Relaxed structures from a DFT study of Au on Si's site in SiO2 (P3221)

They can include metastable forms and reference structures, such as a clean host or a free molecule. Learned potentials proposed many of the starting structures, and made any amorphous part.

A periodic cell (AuO96Si47, charge -2, net moment 1 μB), relaxed in HSE06:
144
Lattice="-12.2981 4.2602 0 -2.4596 -12.7805 0 7.3788 4.2602 10.8321" pbc="T T T"
Si -5.993 -10.491 0.037
Au -13.713 -6.766 0.034
Si -1.15 -1.999 0.014
Si -8.51 -6.321 0.089
O -11.674 -6.03 0.496
O -7.012 -6.041 0.634
O -2.212 -6.002 0.574
O -7.075 2.546 0.616
O -4.558 -10.267 0.704
O -9.606 -1.837 0.656
O -4.667 -1.779 0.671
O -12.018 2.501 0.695
O -4.598 -6.813 1.137
O -12.064 -2.585 1.134
O -7.123 -2.53 1.121
O -9.528 1.823 1.128
O -4.611 1.816 1.149
O -2.196 -2.457 1.154
O -9.359 -6.816 1.359
Si -1.239 -6.579 1.726
Si -6.035 -6.559 1.804
Si -10.933 -6.533 1.769
Si -8.565 -2.292 1.796
Si -3.646 -2.272 1.82
Si -10.969 2.01 1.813
Si -6.076 2.035 1.773
O -2.114 -10.856 1.874
Si -3.671 -10.683 2.008
O -11.435 0.586 2.412
O -6.603 0.643 2.39
O -11.495 -7.905 2.458
O -6.578 -7.918 2.477
O -1.791 -7.884 2.467
O -9.04 -3.662 2.478
O -4.121 -3.669 2.46
O -1.904 0.713 2.502
O -1.091 -5.398 2.845
O -8.441 -1.145 2.925
O -10.881 -5.471 3.026
O -5.954 -5.448 2.975
O -3.606 -1.185 3.01
O 1.397 -1.163 2.995
O -6.007 3.118 2.965
O -3.862 -9.524 3.141
Si -0.136 -4.3 3.518
Si -7.517 -8.545 3.629
Si -2.697 -8.519 3.629
Si -9.97 -4.313 3.627
Si -5.059 -4.283 3.623
Si -7.491 -0.014 3.568
Si -9.958 4.262 3.606
Si -2.702 -0.021 3.665
O -1.026 -3.109 4.138
O -6.021 -3.147 4.23
O -8.439 -7.419 4.308
O -3.499 -7.301 4.309
O -10.894 -3.167 4.282
O -8.433 1.092 4.255
O -3.664 1.02 4.422
O 1.416 1.058 4.382
O -1.735 -9.199 4.741
O 0.734 -4.942 4.714
O -6.504 -0.634 4.681
O -1.658 -0.638 4.728
O -8.999 3.604 4.734
O -8.995 -4.892 4.781
O -4.15 -4.854 4.825
O -4.142 3.575 4.782
Si -1.112 -2.024 5.33
Si -8.522 -6.277 5.438
Si 1.286 -6.286 5.407
Si -6.073 -2.018 5.391
Si -8.516 2.232 5.396
Si 1.282 2.249 5.441
Si -3.611 -6.224 5.477
Si -3.658 2.218 5.499
O 0.324 -1.777 6.011
O -7.068 2.485 6.044
O -7.075 -6.06 6.103
O -2.173 -5.962 6.148
O -4.625 -1.863 6.07
O -9.598 -1.711 6.089
O -2.191 2.437 6.123
O 2.718 2.556 6.116
O -2.119 -2.568 6.446
O 2.753 -2.511 6.54
O -7.161 -2.443 6.48
O -4.621 -6.825 6.579
O 0.269 -6.79 6.555
O 0.282 1.774 6.618
O -7.105 6.047 6.58
O -4.642 1.802 6.697
Si -6.063 -6.58 7.248
Si -3.553 -2.395 7.162
Si -8.552 -2.183 7.238
Si 1.313 -2.242 7.2
Si 3.75 2.044 7.242
Si -1.148 -6.516 7.257
Si -6.136 1.987 7.268
Si -1.169 1.971 7.282
O -3.89 -3.886 7.682
O -1.683 -7.902 7.88
O -9.051 -3.594 7.855
O 0.76 -3.592 7.877
O -6.674 0.617 7.863
O 3.261 0.662 7.905
O -4.155 4.825 7.879
O -1.636 0.59 7.952
O -3.405 -1.282 8.314
O 1.376 -1.085 8.322
O -5.921 -5.485 8.398
O -0.997 -5.441 8.443
O 3.786 -5.342 8.391
O -6.109 3.148 8.394
O -1.101 3.127 8.413
O 3.853 3.164 8.398
Si -4.97 -4.243 8.857
Si 2.353 -8.487 9.03
O -5.807 -2.922 9.012
Si 2.288 0.035 9.031
Si -5.096 4.211 9.04
Si -0.168 4.276 9.041
Si -0.099 -4.259 9.068
Si 4.687 -4.174 9.114
Si -2.592 -0.124 9.059
O 3.652 -2.918 9.446
O 1.339 1.199 9.619
O 1.432 -7.369 9.723
O -3.551 1.019 9.665
O -5.974 5.375 9.721
O -1.085 5.438 9.664
O -1.07 -3.186 9.758
O -4.126 -4.822 10.13
O 0.893 -4.856 10.188
O -1.649 -0.698 10.235
O -4.162 3.52 10.152
O 5.756 3.631 10.155
O 0.759 3.667 10.216
O 3.138 -0.55 10.266
O 5.424 -4.524 10.425
Si 3.708 -1.993 10.76
Si -3.669 2.134 10.815
Si 1.269 2.266 10.824
Si -1.158 6.596 10.794

A periodic cell (AuO96Si47, charge -1), relaxed in HSE06:
144
Lattice="-12.2981 4.2602 0 -2.4596 -12.7805 0 7.3788 4.2602 10.8321" pbc="T T T"
Si -1.079 -1.912 0.016
Si -6.022 -10.49 0.063
Au -13.506 -6.382 0.141
Si -8.575 -6.358 0.069
O -2.196 -6.104 0.491
O -9.595 -1.815 0.618
O -7.02 2.609 0.607
O -7.113 -6.064 0.681
O -4.631 -1.771 0.656
O -11.963 2.645 0.72
O -4.623 -10.216 0.778
O -12.072 -2.594 1.048
O -9.475 1.91 1.046
O -12.139 -7.384 1.057
O -4.636 -6.793 1.09
O -7.115 -2.478 1.137
O -2.128 -2.396 1.133
O -4.62 1.72 1.142
O -9.504 -6.921 1.246
Si -1.212 -6.509 1.702
O -2.087 -10.396 1.84
Si -6.053 -6.538 1.804
Si -8.576 -2.27 1.78
Si -3.577 -2.215 1.792
Si -6.066 2.031 1.774
Si -10.873 2.129 1.793
Si -3.661 -10.529 2.036
Si -10.946 -6.886 1.979
O -9.091 -3.644 2.435
O -4.046 -3.615 2.428
O -11.341 0.702 2.386
O -6.68 0.668 2.37
O -6.536 -7.898 2.512
O -1.797 -7.747 2.523
O -1.666 0.781 2.541
O -11.034 -5.416 2.683
O -1.043 -5.248 2.695
O -5.915 -5.389 2.929
O -8.499 -1.126 2.915
O -3.487 -1.095 2.948
O 1.586 -1.071 2.989
O -5.923 3.094 2.976
O -3.886 -9.42 3.205
O -8.506 4.782 3.154
Si -0.064 -4.22 3.442
Si -10.117 -4.348 3.465
Si -5.013 -4.221 3.565
Si -7.559 0.016 3.552
Si -2.563 0.034 3.636
Si -7.459 -8.558 3.656
Si -2.696 -8.428 3.678
Si -9.837 4.217 3.867
O -11.104 -3.25 4.121
O -5.984 -3.072 4.136
O -0.96 -3.062 4.102
O -8.492 1.13 4.249
O -8.38 -7.434 4.329
O -3.507 -7.246 4.4
O -3.558 1.063 4.368
O 1.48 1.134 4.351
O -9.215 -4.999 4.638
O 0.769 -4.969 4.601
O -1.713 -9.143 4.745
O -6.576 -0.592 4.676
O -1.554 -0.598 4.725
O -4.102 -4.758 4.777
O -4.101 3.58 4.827
O -9.236 3.487 5.166
Si 1.239 -6.361 5.253
Si -6.048 -1.973 5.318
Si -1.043 -2.003 5.312
Si -8.573 -6.26 5.402
Si 1.323 2.308 5.434
Si -3.613 -6.105 5.509
Si -8.567 2.088 5.547
Si -3.604 2.207 5.498
O -9.554 -1.963 5.788
O 0.391 -1.831 6.016
O -4.593 -1.741 5.962
O -7.157 -5.886 6.078
O -7.094 2.31 6.136
O -2.151 2.421 6.148
O 2.757 2.627 6.105
O -2.166 -5.882 6.176
O -7.078 -2.481 6.443
O -2.094 -2.53 6.393
O 0.281 -6.745 6.493
O -4.671 -6.583 6.619
O 0.343 1.795 6.609
O -7.104 6.041 6.58
O 2.76 -2.789 6.67
O -4.603 1.742 6.672
Si -8.556 -2.227 7.027
Si -3.538 -2.296 7.057
Si -1.131 -6.517 7.23
Si -6.132 -6.344 7.246
Si 1.324 -2.331 7.236
Si 3.763 2.088 7.245
Si -6.058 1.964 7.321
Si -1.102 1.976 7.282
O -3.968 -3.761 7.565
O -1.656 -7.933 7.796
O -9.002 -3.549 7.833
O 0.698 -3.643 7.91
O 3.229 0.726 7.907
O -4.139 5.034 7.891
O 3.688 -5.192 7.961
O -1.515 0.588 7.977
O -6.498 0.628 8.092
O -3.385 -1.193 8.219
O 1.426 -1.134 8.313
O -6.016 3.229 8.326
O -6.044 -5.19 8.368
O -1.062 3.121 8.416
O 3.901 3.21 8.395
O -0.993 -5.522 8.488
Si -4.908 -4.116 8.843
Si 2.401 -8.434 9.014
Si 4.571 -4.27 8.951
Si -2.556 -0.083 9.012
Si 2.294 0.027 9.012
Si -5.043 4.31 9.012
Si -0.094 4.26 9.005
Si -0.148 -4.302 9.1
O -5.477 -2.685 9.236
O 3.657 -3.022 9.47
O -3.535 1.049 9.614
O 1.493 -7.301 9.696
O -1.126 -3.192 9.721
O 1.324 1.127 9.676
O -0.99 5.411 9.657
O -5.917 5.435 9.751
O -3.985 -4.86 9.937
O -4.111 3.569 10.098
O 5.819 3.709 10.14
O 4.973 -5.064 10.241
O 3.202 -0.581 10.196
O 0.854 3.647 10.156
O 0.824 -4.843 10.265
O -1.769 -0.734 10.263
Si 3.7 -2.021 10.728
Si -1.068 6.615 10.724
Si -3.646 2.179 10.761
Si 1.299 2.256 10.829

A periodic cell (AuO96Si47, charge -2, net moment 1 μB), relaxed in HSE06:
144
Lattice="-12.2981 4.2602 0 -2.4596 -12.7805 0 7.3788 4.2602 10.8321" pbc="T T T"
Si -5.976 -1.995 0.021
Si -8.542 2.239 0.04
O -4.648 -10.233 0.621
O -2.18 -6.121 0.614
O -12.02 -6.036 0.642
O -9.565 -1.695 0.608
O -7.108 -6.054 0.67
O -4.521 -1.841 0.66
O -7.083 2.517 0.67
O -9.563 -6.782 1.124
O -4.65 -6.782 1.143
O -7.075 -2.408 1.14
O 0.464 -1.075 1.144
O -4.619 1.778 1.129
O -2.166 -10.969 1.176
O -11.999 -2.481 1.163
O -9.547 1.772 1.195
O -2.083 -2.883 1.463
Si -3.646 -10.788 1.758
Si -6.095 -6.568 1.819
Si -11.003 -6.511 1.793
Si -1.168 -6.523 1.792
Si -3.513 -2.405 1.839
Si -8.543 -2.188 1.755
Si -6.059 1.997 1.797
Si -10.944 2.177 1.955
O -9.048 -3.581 2.392
O 0.708 -3.51 2.392
O -6.571 0.608 2.428
O -1.722 0.628 2.395
O -6.58 -7.965 2.462
O -11.484 -7.881 2.484
O -1.647 -7.907 2.474
O -4.333 -3.661 2.485
O -3.555 -9.671 2.941
O -10.896 -5.36 2.92
O -1.129 -5.382 2.919
O -8.494 -1.083 2.931
O -6.076 -5.491 3.016
O -3.551 -1.204 2.972
O -5.995 3.088 2.985
O 1.721 -1.322 3.351
Si -0.226 -4.183 3.504
Si -2.611 -0.049 3.546
Si -7.513 -8.566 3.638
Si -2.607 -8.553 3.597
Si -9.948 -4.228 3.565
Si -7.521 0.017 3.59
Si -5.172 -4.314 3.656
Si -9.796 4.268 3.753
O -3.539 -7.411 4.249
O -3.52 1.115 4.206
O -8.402 1.189 4.249
O -8.428 -7.407 4.269
O -10.865 -3.102 4.251
O -1.151 -3.14 4.304
O -6.121 -3.214 4.351
O 1.531 1.127 4.373
O 0.753 -4.839 4.618
O -8.982 -4.889 4.669
O -6.596 -0.656 4.725
O -1.646 -0.602 4.727
O -1.686 -9.181 4.765
O -4.218 -4.939 4.802
O -4.154 3.569 4.813
O -8.74 3.778 4.874
Si 1.294 -6.163 5.325
Si -8.53 -6.252 5.397
Si -3.664 -6.312 5.422
Si -6.14 -2.026 5.434
Si -1.177 -1.981 5.407
Si -3.596 2.176 5.406
Si -8.435 2.293 5.425
Si 1.348 2.278 5.483
O -9.563 -1.52 5.947
O -7.092 -6.025 6.08
O -2.227 -6.022 6.082
O -4.69 -1.792 6.093
O 0.273 -1.755 6.067
O -6.975 2.385 6.075
O -2.161 2.472 6.08
O 2.736 2.628 6.202
O 0.274 -6.652 6.479
O 2.772 -2.415 6.528
O -4.563 1.55 6.536
O -7.126 6.082 6.513
O -4.665 -6.871 6.554
O -7.179 -2.441 6.587
O -2.195 -2.423 6.579
O 0.3 1.741 6.585
Si -8.672 -2.18 7.128
Si -6.106 -6.589 7.232
Si -1.151 -6.47 7.195
Si -3.646 -2.239 7.238
Si 1.32 -2.218 7.195
Si -6.002 1.804 7.211
Si -1.141 2.007 7.24
Si 3.796 2.066 7.308
O 2.896 -7.797 7.527
O -6.628 0.442 7.8
O -1.631 -7.846 7.879
O -4.107 -3.635 7.887
O 0.841 -3.606 7.862
O -1.666 0.641 7.909
O 3.229 0.658 7.858
O -4.194 4.822 7.854
O -1.066 -5.333 8.335
O -5.939 -5.449 8.358
O 3.716 -5.434 8.391
O -3.568 -1.104 8.388
O 1.375 -1.101 8.351
O -5.874 2.845 8.398
O -1.016 3.143 8.376
O 3.91 3.12 8.505
Si 2.36 -8.383 8.967
Si -5.047 -4.296 9.028
Si -0.126 -4.214 9.004
Si -7.576 -0.076 9.003
Si -2.628 0.028 9.047
Si 2.329 0.015 9.023
Si -5.223 4.21 8.979
Si -0.07 4.268 9.044
O -6.414 5.182 9.326
O 1.289 -7.283 9.569
O 3.823 -3.158 9.635
O -1.074 -3.061 9.616
O -5.963 -3.144 9.66
O 1.386 1.123 9.707
O -3.552 1.179 9.678
O -1.031 5.357 9.734
O 3.543 -8.579 9.953
O -4.096 -4.914 10.169
O 0.752 -4.821 10.206
O -6.625 -0.677 10.151
O 3.226 -0.676 10.162
O -1.704 -0.605 10.211
O 0.908 3.64 10.158
O -4.235 3.683 10.185
Au 6.613 2.218 10.708
Si 1.29 -6.239 10.783
Si -6.096 -2.045 10.821
Si -1.17 -1.996 10.821
Si 3.744 -2.046 10.806
Si -3.659 2.329 10.815
